Relaxed structures from a DFT study of the Al vacancy on Al/Cu-terminated C2/m CuAl(20-1)

They can include metastable forms and reference structures, such as a clean host or a free molecule. Learned potentials proposed many of the starting structures, and made any amorphous part.

A slab (Al39Cu35), relaxed in r2SCAN with the first 35 atoms held:
74
Lattice="10.164 -5.9908 0 10.164 5.9908 0 0 0 23" pbc="T T F"
Cu 4.066 -1.916 6.5
Cu 8.131 -1.916 6.5
Cu 12.197 -1.916 6.5
Cu 16.262 -1.916 6.5
Cu 10.164 4.075 6.5
Al 6.098 -3.4 6.697
Al 10.164 -3.4 6.697
Al 14.23 -3.4 6.697
Al 8.131 2.591 6.697
Al 12.197 2.591 6.697
Al 2.033 -0.389 7.206
Al 6.098 -0.389 7.206
Al 10.164 -0.389 7.206
Al 14.23 -0.389 7.206
Al 18.295 -0.389 7.206
Cu 8.131 -3.924 8.049
Cu 12.197 -3.924 8.049
Cu 6.098 2.066 8.049
Cu 10.164 2.066 8.049
Cu 14.23 2.066 8.049
Al 4.066 -1.469 8.891
Al 8.131 -1.469 8.891
Al 12.197 -1.469 8.891
Al 16.262 -1.469 8.891
Al 10.164 4.522 8.891
Al 10.164 -4.449 9.4
Al 4.066 1.542 9.4
Al 8.131 1.542 9.4
Al 12.197 1.542 9.4
Al 16.262 1.542 9.4
Cu 2.033 0.058 9.597
Cu 6.098 0.058 9.597
Cu 10.164 0.058 9.597
Cu 14.23 0.058 9.597
Cu 18.295 0.058 9.597
Cu 12.195 -3.492 10.544
Cu 6.098 2.529 10.54
Cu 14.213 2.55 10.549
Cu 8.123 -3.499 10.567
Cu 10.191 2.539 10.568
Al 10.177 -1.973 10.948
Al 6.087 -1.973 10.973
Al 14.209 -1.966 10.955
Al 8.145 4.037 10.972
Cu 4.083 -0.392 11.091
Cu 8.132 -0.432 11.123
Cu 12.183 -0.4 11.107
Cu 16.274 -0.44 11.148
Al 12.202 4.097 11.07
Cu 10.154 5.58 11.127
Cu 2.054 0.578 12.212
Al 6.093 0.596 12.242
Al 10.171 0.591 12.235
Al 14.224 0.593 12.193
Cu 8.135 1.939 12.233
Cu 10.143 -3.999 12.303
Al 18.301 0.529 12.302
Cu 4.116 2.003 12.296
Cu 12.164 1.999 12.382
Cu 16.265 1.985 12.38
Al 8.124 -2.678 12.934
Al 6.243 3.363 12.921
Al 12.222 -2.843 12.983
Al 14.213 3.251 13.003
Al 9.994 3.374 12.971
Cu 14.295 -1.57 13.497
Cu 6.059 -1.497 13.534
Cu 10.191 -1.543 13.493
Cu 12.121 4.353 13.602
Al 3.922 -0.153 13.655
Al 12.238 -0.225 13.747
Al 0.158 -0.068 13.692
Al 8.134 -0.147 13.78
Al 16.257 -0.129 13.81

A slab (Al39Cu35), relaxed in r2SCAN with the first 35 atoms held:
74
Lattice="10.164 -5.9908 0 10.164 5.9908 0 0 0 23" pbc="T T F"
Cu 4.066 -1.916 6.5
Cu 8.131 -1.916 6.5
Cu 12.197 -1.916 6.5
Cu 16.262 -1.916 6.5
Cu 10.164 4.075 6.5
Al 6.098 -3.4 6.697
Al 10.164 -3.4 6.697
Al 14.23 -3.4 6.697
Al 8.131 2.591 6.697
Al 12.197 2.591 6.697
Al 2.033 -0.389 7.206
Al 6.098 -0.389 7.206
Al 10.164 -0.389 7.206
Al 14.23 -0.389 7.206
Al 18.295 -0.389 7.206
Cu 8.131 -3.924 8.049
Cu 12.197 -3.924 8.049
Cu 6.098 2.066 8.049
Cu 10.164 2.066 8.049
Cu 14.23 2.066 8.049
Al 4.066 -1.469 8.891
Al 8.131 -1.469 8.891
Al 12.197 -1.469 8.891
Al 16.262 -1.469 8.891
Al 10.164 4.522 8.891
Al 10.164 -4.449 9.4
Al 4.066 1.542 9.4
Al 8.131 1.542 9.4
Al 12.197 1.542 9.4
Al 16.262 1.542 9.4
Cu 2.033 0.058 9.597
Cu 6.098 0.058 9.597
Cu 10.164 0.058 9.597
Cu 14.23 0.058 9.597
Cu 18.295 0.058 9.597
Cu 8.116 -3.454 10.542
Cu 6.105 2.538 10.532
Cu 12.206 -3.51 10.551
Cu 10.178 2.529 10.573
Cu 14.217 2.538 10.554
Al 6.076 -1.964 10.981
Al 14.216 -1.968 10.953
Al 10.196 -1.946 11.003
Al 8.141 4.023 10.974
Cu 8.137 -0.453 11.146
Cu 4.052 -0.386 11.096
Cu 12.194 -0.414 11.132
Cu 16.272 -0.419 11.12
Al 12.204 4.079 11.052
Cu 10.166 5.569 11.101
Cu 10.153 -4.058 12.167
Al 6.098 0.601 12.21
Al 10.15 0.571 12.226
Al 14.231 0.591 12.217
Al 18.286 0.599 12.242
Cu 2.04 0.556 12.268
Cu 4.057 1.994 12.298
Cu 8.126 1.999 12.385
Cu 12.196 1.987 12.388
Cu 16.291 2.001 12.382
Al 8.275 -2.628 12.926
Al 6.069 3.302 12.943
Al 12.095 -2.798 12.951
Al 10.154 3.288 12.982
Al 14.268 3.262 13.001
Cu 14.139 -1.558 13.503
Cu 6.166 -1.52 13.532
Cu 8.127 4.497 13.537
Cu 12.216 4.397 13.582
Al 12.119 -0.228 13.74
Al 4.012 -0.148 13.671
Al 10.257 5.865 13.667
Al 16.221 -0.159 13.793
Al 8.161 -0.123 13.802

A slab (Al39Cu35), relaxed in r2SCAN with the first 35 atoms held:
74
Lattice="10.164 -5.9908 0 10.164 5.9908 0 0 0 23" pbc="T T F"
Cu 4.066 -1.916 6.5
Cu 8.131 -1.916 6.5
Cu 12.197 -1.916 6.5
Cu 16.262 -1.916 6.5
Cu 10.164 4.075 6.5
Al 6.098 -3.4 6.697
Al 10.164 -3.4 6.697
Al 14.23 -3.4 6.697
Al 8.131 2.591 6.697
Al 12.197 2.591 6.697
Al 2.033 -0.389 7.206
Al 6.098 -0.389 7.206
Al 10.164 -0.389 7.206
Al 14.23 -0.389 7.206
Al 18.295 -0.389 7.206
Cu 8.131 -3.924 8.049
Cu 12.197 -3.924 8.049
Cu 6.098 2.066 8.049
Cu 10.164 2.066 8.049
Cu 14.23 2.066 8.049
Al 4.066 -1.469 8.891
Al 8.131 -1.469 8.891
Al 12.197 -1.469 8.891
Al 16.262 -1.469 8.891
Al 10.164 4.522 8.891
Al 10.164 -4.449 9.4
Al 4.066 1.542 9.4
Al 8.131 1.542 9.4
Al 12.197 1.542 9.4
Al 16.262 1.542 9.4
Cu 2.033 0.058 9.597
Cu 6.098 0.058 9.597
Cu 10.164 0.058 9.597
Cu 14.23 0.058 9.597
Cu 18.295 0.058 9.597
Cu 8.125 -3.467 10.537
Cu 12.184 -3.481 10.539
Cu 6.111 2.51 10.539
Cu 10.17 2.524 10.538
Cu 14.229 2.548 10.579
Al 14.229 -1.934 10.936
Al 6.097 -1.966 10.981
Al 10.165 -1.972 10.957
Al 8.131 4.019 10.957
Al 12.198 4.025 10.981
Cu 8.113 -0.406 11.123
Cu 12.193 -0.407 11.129
Cu 16.266 -0.408 11.129
Cu 10.182 5.585 11.123
Cu 4.066 -0.424 11.178
Al 10.149 0.594 12.22
Al 14.23 0.625 12.222
Al 18.31 0.594 12.22
Cu 4.066 2.012 12.16
Cu 10.2 -4.025 12.32
Al 2.122 0.554 12.343
Al 6.009 0.554 12.344
Cu 8.095 1.966 12.319
Cu 12.188 1.993 12.4
Cu 16.271 1.993 12.4
Al 8.175 -2.716 12.937
Al 12.216 -2.703 12.938
Al 6.079 3.288 12.938
Al 10.121 3.275 12.938
Al 14.23 3.36 13.009
Cu 6.144 -1.592 13.516
Cu 10.174 -1.509 13.523
Cu 14.23 -1.498 13.497
Cu 12.151 4.399 13.516
Cu 8.122 4.481 13.523
Al 8.102 -0.157 13.79
Al 12.199 -0.14 13.796
Al 16.261 -0.14 13.796
Al 10.193 5.834 13.791

A slab (Al39Cu35), relaxed in r2SCAN with the first 35 atoms held:
74
Lattice="10.164 -5.9908 0 10.164 5.9908 0 0 0 23" pbc="T T F"
Cu 4.066 -1.916 6.5
Cu 8.131 -1.916 6.5
Cu 12.197 -1.916 6.5
Cu 16.262 -1.916 6.5
Cu 10.164 4.075 6.5
Al 6.098 -3.4 6.697
Al 10.164 -3.4 6.697
Al 14.23 -3.4 6.697
Al 8.131 2.591 6.697
Al 12.197 2.591 6.697
Al 2.033 -0.389 7.206
Al 6.098 -0.389 7.206
Al 10.164 -0.389 7.206
Al 14.23 -0.389 7.206
Al 18.295 -0.389 7.206
Cu 8.131 -3.924 8.049
Cu 12.197 -3.924 8.049
Cu 6.098 2.066 8.049
Cu 10.164 2.066 8.049
Cu 14.23 2.066 8.049
Al 4.066 -1.469 8.891
Al 8.131 -1.469 8.891
Al 12.197 -1.469 8.891
Al 16.262 -1.469 8.891
Al 10.164 4.522 8.891
Al 10.164 -4.449 9.4
Al 4.066 1.542 9.4
Al 8.131 1.542 9.4
Al 12.197 1.542 9.4
Al 16.262 1.542 9.4
Cu 2.033 0.058 9.597
Cu 6.098 0.058 9.597
Cu 10.164 0.058 9.597
Cu 14.23 0.058 9.597
Cu 18.295 0.058 9.597
Cu 8.131 -3.458 10.529
Cu 10.164 2.533 10.529
Cu 12.178 -3.487 10.551
Cu 6.117 2.504 10.551
Cu 14.229 2.535 10.62
Al 6.1 -1.971 10.986
Al 10.161 -1.97 10.965
Al 14.23 -1.944 10.957
Al 8.134 4.021 10.966
Al 12.194 4.02 10.986
Cu 4.065 -0.408 11.061
Cu 8.101 -0.403 11.127
Cu 10.194 5.589 11.127
Cu 12.202 -0.427 11.152
Cu 16.257 -0.427 11.152
Cu 4.065 1.959 12.145
Al 10.151 0.604 12.199
Al 18.308 0.604 12.199
Al 2.071 0.578 12.341
Al 6.06 0.578 12.34
Al 14.23 0.561 12.257
Cu 10.218 -3.997 12.363
Cu 8.077 1.994 12.362
Cu 12.195 1.995 12.395
Cu 16.264 1.995 12.396
Al 12.366 -2.619 12.924
Al 5.93 3.372 12.924
Al 8.19 -2.715 12.953
Al 10.104 3.276 12.953
Al 14.229 3.305 13.078
Cu 6.167 -1.577 13.548
Cu 10.263 -1.534 13.517
Cu 4.066 -0.282 13.504
Cu 12.128 4.414 13.549
Cu 8.032 4.457 13.518
Al 8.173 -0.172 13.795
Al 12.221 -0.11 13.81
Al 16.238 -0.11 13.81
Al 10.122 5.819 13.795

A slab (Al39Cu35), relaxed in r2SCAN with the first 35 atoms held:
74
Lattice="10.164 -5.9908 0 10.164 5.9908 0 0 0 23" pbc="T T F"
Cu 4.066 -1.916 6.5
Cu 8.131 -1.916 6.5
Cu 12.197 -1.916 6.5
Cu 16.262 -1.916 6.5
Cu 10.164 4.075 6.5
Al 6.098 -3.4 6.697
Al 10.164 -3.4 6.697
Al 14.23 -3.4 6.697
Al 8.131 2.591 6.697
Al 12.197 2.591 6.697
Al 2.033 -0.389 7.206
Al 6.098 -0.389 7.206
Al 10.164 -0.389 7.206
Al 14.23 -0.389 7.206
Al 18.295 -0.389 7.206
Cu 8.131 -3.924 8.049
Cu 12.197 -3.924 8.049
Cu 6.098 2.066 8.049
Cu 10.164 2.066 8.049
Cu 14.23 2.066 8.049
Al 4.066 -1.469 8.891
Al 8.131 -1.469 8.891
Al 12.197 -1.469 8.891
Al 16.262 -1.469 8.891
Al 10.164 4.522 8.891
Al 10.164 -4.449 9.4
Al 4.066 1.542 9.4
Al 8.131 1.542 9.4
Al 12.197 1.542 9.4
Al 16.262 1.542 9.4
Cu 2.033 0.058 9.597
Cu 6.098 0.058 9.597
Cu 10.164 0.058 9.597
Cu 14.23 0.058 9.597
Cu 18.295 0.058 9.597
Cu 8.133 -3.459 10.525
Cu 6.101 2.516 10.548
Cu 10.16 2.524 10.546
Cu 12.189 -3.491 10.562
Cu 14.241 2.561 10.601
Al 6.112 -1.971 10.98
Al 10.162 -1.972 10.96
Al 14.23 -1.961 10.958
Al 8.131 4.021 10.965
Al 12.197 4.037 10.984
Cu 4.061 -0.424 11.084
Cu 8.131 -0.399 11.126
Cu 12.195 -0.422 11.126
Cu 16.253 -0.409 11.122
Cu 10.182 5.564 11.148
Al 10.151 0.601 12.238
Al 14.242 0.612 12.239
Al 18.3 0.605 12.199
Cu 12.197 1.943 12.242
Al 2.073 0.544 12.307
Al 6.069 0.582 12.284
Cu 4.069 2.015 12.308
Cu 10.182 -4.001 12.356
Cu 8.151 2.002 12.367
Cu 16.239 2.004 12.396
Al 8.13 -2.709 12.948
Al 12.213 -2.683 12.946
Al 10.306 3.363 12.932
Al 6.123 3.3 12.957
Al 14.059 3.369 13.07
Cu 6.06 -1.599 13.54
Cu 10.161 -1.509 13.521
Cu 14.254 -1.498 13.52
Cu 4.06 -0.232 13.514
Cu 8.215 4.461 13.52
Al 8.089 -0.172 13.798
Al 12.203 -0.128 13.784
Al 16.309 -0.145 13.792
Al 10.2 5.868 13.803

A slab (Al39Cu35), relaxed in r2SCAN with the first 35 atoms held:
74
Lattice="10.164 -5.9908 0 10.164 5.9908 0 0 0 23" pbc="T T F"
Cu 4.066 -1.916 6.5
Cu 8.131 -1.916 6.5
Cu 12.197 -1.916 6.5
Cu 16.262 -1.916 6.5
Cu 10.164 4.075 6.5
Al 6.098 -3.4 6.697
Al 10.164 -3.4 6.697
Al 14.23 -3.4 6.697
Al 8.131 2.591 6.697
Al 12.197 2.591 6.697
Al 2.033 -0.389 7.206
Al 6.098 -0.389 7.206
Al 10.164 -0.389 7.206
Al 14.23 -0.389 7.206
Al 18.295 -0.389 7.206
Cu 8.131 -3.924 8.049
Cu 12.197 -3.924 8.049
Cu 6.098 2.066 8.049
Cu 10.164 2.066 8.049
Cu 14.23 2.066 8.049
Al 4.066 -1.469 8.891
Al 8.131 -1.469 8.891
Al 12.197 -1.469 8.891
Al 16.262 -1.469 8.891
Al 10.164 4.522 8.891
Al 10.164 -4.449 9.4
Al 4.066 1.542 9.4
Al 8.131 1.542 9.4
Al 12.197 1.542 9.4
Al 16.262 1.542 9.4
Cu 2.033 0.058 9.597
Cu 6.098 0.058 9.597
Cu 10.164 0.058 9.597
Cu 14.23 0.058 9.597
Cu 18.295 0.058 9.597
Cu 8.118 -3.471 10.544
Cu 6.111 2.521 10.544
Cu 12.197 -3.518 10.561
Cu 10.194 2.54 10.566
Cu 14.2 2.539 10.565
Al 10.195 -1.967 10.943
Al 14.198 -1.967 10.942
Al 6.079 -1.966 10.974
Al 8.149 4.024 10.974
Cu 4.061 -0.387 11.071
Cu 8.118 -0.421 11.125
Cu 12.197 -0.381 11.107
Cu 16.275 -0.422 11.124
Cu 10.169 5.604 11.071
Al 12.197 4.162 11.191
Cu 10.18 -4.015 12.221
Al 10.153 0.579 12.216
Al 14.24 0.578 12.214
Cu 4.049 1.975 12.218
Al 6.046 0.586 12.268
Al 18.348 0.585 12.271
Cu 8.12 1.973 12.354
Cu 12.197 1.965 12.378
Cu 16.274 1.973 12.351
Al 8.12 -2.682 12.918
Al 6.107 3.307 12.919
Al 12.197 -2.889 13.002
Al 10.148 3.273 12.984
Al 14.247 3.27 12.983
Cu 10.167 -1.557 13.491
Cu 14.226 -1.557 13.491
Cu 6.049 -1.489 13.536
Al 0.447 -0.084 13.499
Al 3.625 -0.087 13.498
Cu 8.177 4.498 13.536
Al 12.197 -0.23 13.736
Al 8.11 -0.158 13.791
Al 16.282 -0.159 13.79
Cu 12.198 4.165 13.815

A slab (Al39Cu35), relaxed in r2SCAN with the first 35 atoms held:
74
Lattice="10.164 -5.9908 0 10.164 5.9908 0 0 0 23" pbc="T T F"
Cu 4.066 -1.916 6.5
Cu 8.131 -1.916 6.5
Cu 12.197 -1.916 6.5
Cu 16.262 -1.916 6.5
Cu 10.164 4.075 6.5
Al 6.098 -3.4 6.697
Al 10.164 -3.4 6.697
Al 14.23 -3.4 6.697
Al 8.131 2.591 6.697
Al 12.197 2.591 6.697
Al 2.033 -0.389 7.206
Al 6.098 -0.389 7.206
Al 10.164 -0.389 7.206
Al 14.23 -0.389 7.206
Al 18.295 -0.389 7.206
Cu 8.131 -3.924 8.049
Cu 12.197 -3.924 8.049
Cu 6.098 2.066 8.049
Cu 10.164 2.066 8.049
Cu 14.23 2.066 8.049
Al 4.066 -1.469 8.891
Al 8.131 -1.469 8.891
Al 12.197 -1.469 8.891
Al 16.262 -1.469 8.891
Al 10.164 4.522 8.891
Al 10.164 -4.449 9.4
Al 4.066 1.542 9.4
Al 8.131 1.542 9.4
Al 12.197 1.542 9.4
Al 16.262 1.542 9.4
Cu 2.033 0.058 9.597
Cu 6.098 0.058 9.597
Cu 10.164 0.058 9.597
Cu 14.23 0.058 9.597
Cu 18.295 0.058 9.597
Cu 8.109 -3.474 10.526
Cu 6.12 2.517 10.526
Cu 10.167 2.538 10.55
Cu 14.226 2.539 10.55
Cu 12.197 -3.415 10.663
Al 10.149 -1.976 10.938
Al 14.245 -1.976 10.938
Al 6.104 -1.983 10.963
Al 8.126 4.008 10.964
Al 12.197 4.032 10.993
Cu 4.058 -0.432 11.115
Cu 8.125 -0.417 11.117
Cu 16.269 -0.417 11.117
Cu 10.171 5.559 11.115
Cu 12.197 -0.467 11.153
Cu 10.15 -4.042 12.226
Al 6.12 0.576 12.21
Al 10.193 0.586 12.192
Al 14.2 0.586 12.192
Al 18.273 0.576 12.21
Cu 4.08 1.949 12.226
Al 2.033 0.658 12.262
Cu 8.136 1.984 12.4
Cu 12.197 2.008 12.406
Cu 16.258 1.984 12.4
Al 8.201 -2.731 12.954
Al 6.029 3.26 12.954
Al 10.159 3.299 12.977
Al 14.234 3.299 12.977
Cu 10.359 -1.621 13.383
Cu 14.034 -1.621 13.383
Cu 6.155 -1.533 13.521
Cu 8.075 4.458 13.521
Cu 12.197 4.518 13.524
Al 8.227 -0.207 13.772
Al 16.167 -0.206 13.772
Al 4.101 -0.127 13.764
Al 10.129 5.864 13.764
Al 12.197 -0.104 13.865

A slab (Al39Cu35), relaxed in r2SCAN with the first 35 atoms held:
74
Lattice="10.164 -5.9908 0 10.164 5.9908 0 0 0 23" pbc="T T F"
Cu 4.066 -1.916 6.5
Cu 8.131 -1.916 6.5
Cu 12.197 -1.916 6.5
Cu 16.262 -1.916 6.5
Cu 10.164 4.075 6.5
Al 6.098 -3.4 6.697
Al 10.164 -3.4 6.697
Al 14.23 -3.4 6.697
Al 8.131 2.591 6.697
Al 12.197 2.591 6.697
Al 2.033 -0.389 7.206
Al 6.098 -0.389 7.206
Al 10.164 -0.389 7.206
Al 14.23 -0.389 7.206
Al 18.295 -0.389 7.206
Cu 8.131 -3.924 8.049
Cu 12.197 -3.924 8.049
Cu 6.098 2.066 8.049
Cu 10.164 2.066 8.049
Cu 14.23 2.066 8.049
Al 4.066 -1.469 8.891
Al 8.131 -1.469 8.891
Al 12.197 -1.469 8.891
Al 16.262 -1.469 8.891
Al 10.164 4.522 8.891
Al 10.164 -4.449 9.4
Al 4.066 1.542 9.4
Al 8.131 1.542 9.4
Al 12.197 1.542 9.4
Al 16.262 1.542 9.4
Cu 2.033 0.058 9.597
Cu 6.098 0.058 9.597
Cu 10.164 0.058 9.597
Cu 14.23 0.058 9.597
Cu 18.295 0.058 9.597
Cu 8.12 -3.465 10.542
Cu 12.197 -3.47 10.537
Cu 6.11 2.526 10.542
Cu 10.182 2.549 10.566
Cu 14.212 2.549 10.566
Al 10.168 -1.978 10.943
Al 14.226 -1.978 10.944
Al 6.082 -1.968 10.988
Al 8.147 4.023 10.988
Cu 4.076 -0.397 11.095
Cu 8.131 -0.424 11.119
Cu 12.197 -0.433 11.108
Cu 16.262 -0.425 11.12
Cu 10.153 5.594 11.095
Al 12.197 4.172 11.237
Cu 2.033 0.624 12.191
Al 10.15 0.563 12.217
Al 14.244 0.564 12.217
Cu 12.197 1.921 12.215
Cu 10.139 -3.998 12.306
Al 6.085 0.587 12.251
Al 18.309 0.587 12.251
Cu 4.09 1.993 12.306
Cu 8.152 1.979 12.376
Cu 16.242 1.979 12.376
Al 12.196 -2.821 12.973
Al 8.086 -2.693 12.95
Al 10.266 3.221 13.021
Al 14.128 3.221 13.02
Al 6.144 3.298 12.95
Cu 10.15 -1.554 13.499
Cu 14.243 -1.554 13.499
Cu 5.966 -1.517 13.548
Cu 8.264 4.474 13.547
Al 3.792 -0.216 13.616
Al 10.437 5.774 13.616
Al 12.197 -0.208 13.741
Al 8.091 -0.176 13.795
Al 16.302 -0.176 13.795

A slab (Al39Cu35), relaxed in r2SCAN with the first 35 atoms held:
74
Lattice="10.164 -5.9908 0 10.164 5.9908 0 0 0 23" pbc="T T F"
Cu 4.066 -1.916 6.5
Cu 8.131 -1.916 6.5
Cu 12.197 -1.916 6.5
Cu 16.262 -1.916 6.5
Cu 10.164 4.075 6.5
Al 6.098 -3.4 6.697
Al 10.164 -3.4 6.697
Al 14.23 -3.4 6.697
Al 8.131 2.591 6.697
Al 12.197 2.591 6.697
Al 2.033 -0.389 7.206
Al 6.098 -0.389 7.206
Al 10.164 -0.389 7.206
Al 14.23 -0.389 7.206
Al 18.295 -0.389 7.206
Cu 8.131 -3.924 8.049
Cu 12.197 -3.924 8.049
Cu 6.098 2.066 8.049
Cu 10.164 2.066 8.049
Cu 14.23 2.066 8.049
Al 4.066 -1.469 8.891
Al 8.131 -1.469 8.891
Al 12.197 -1.469 8.891
Al 16.262 -1.469 8.891
Al 10.164 4.522 8.891
Al 10.164 -4.449 9.4
Al 4.066 1.542 9.4
Al 8.131 1.542 9.4
Al 12.197 1.542 9.4
Al 16.262 1.542 9.4
Cu 2.033 0.058 9.597
Cu 6.098 0.058 9.597
Cu 10.164 0.058 9.597
Cu 14.23 0.058 9.597
Cu 18.295 0.058 9.597
Cu 12.192 -3.497 10.512
Cu 8.14 -3.447 10.533
Cu 6.1 2.549 10.535
Cu 10.162 2.521 10.55
Cu 14.231 2.546 10.551
Al 6.115 -1.97 10.959
Al 10.209 -1.958 11.017
Al 8.136 4.023 10.965
Al 12.181 4.027 10.981
Al 14.158 -1.918 11.108
Cu 4.055 -0.455 11.126
Cu 16.244 -0.455 11.141
Cu 8.144 -0.413 11.12
Cu 12.192 -0.348 11.115
Cu 10.184 5.585 11.126
Al 6.121 0.592 12.208
Al 14.231 0.629 12.212
Al 18.27 0.599 12.192
Cu 4.091 1.912 12.166
Cu 10.136 -4.01 12.341
Al 10.18 0.6 12.273
Al 2.017 0.685 12.294
Cu 8.109 2.007 12.368
Cu 12.19 1.999 12.411
Cu 16.26 2.016 12.389
Cu 12.256 -2.622 12.737
Al 5.953 3.33 12.934
Al 8.154 -2.688 12.955
Al 10.129 3.312 12.968
Al 14.217 3.338 12.951
Cu 6.111 -1.503 13.527
Cu 10.227 -1.549 13.547
Cu 8.025 4.463 13.521
Cu 12.165 4.52 13.516
Al 12.352 -0.377 13.735
Al 8.167 -0.157 13.795
Al 4.075 -0.107 13.77
Al 16.181 -0.142 13.783
Al 10.092 5.854 13.783
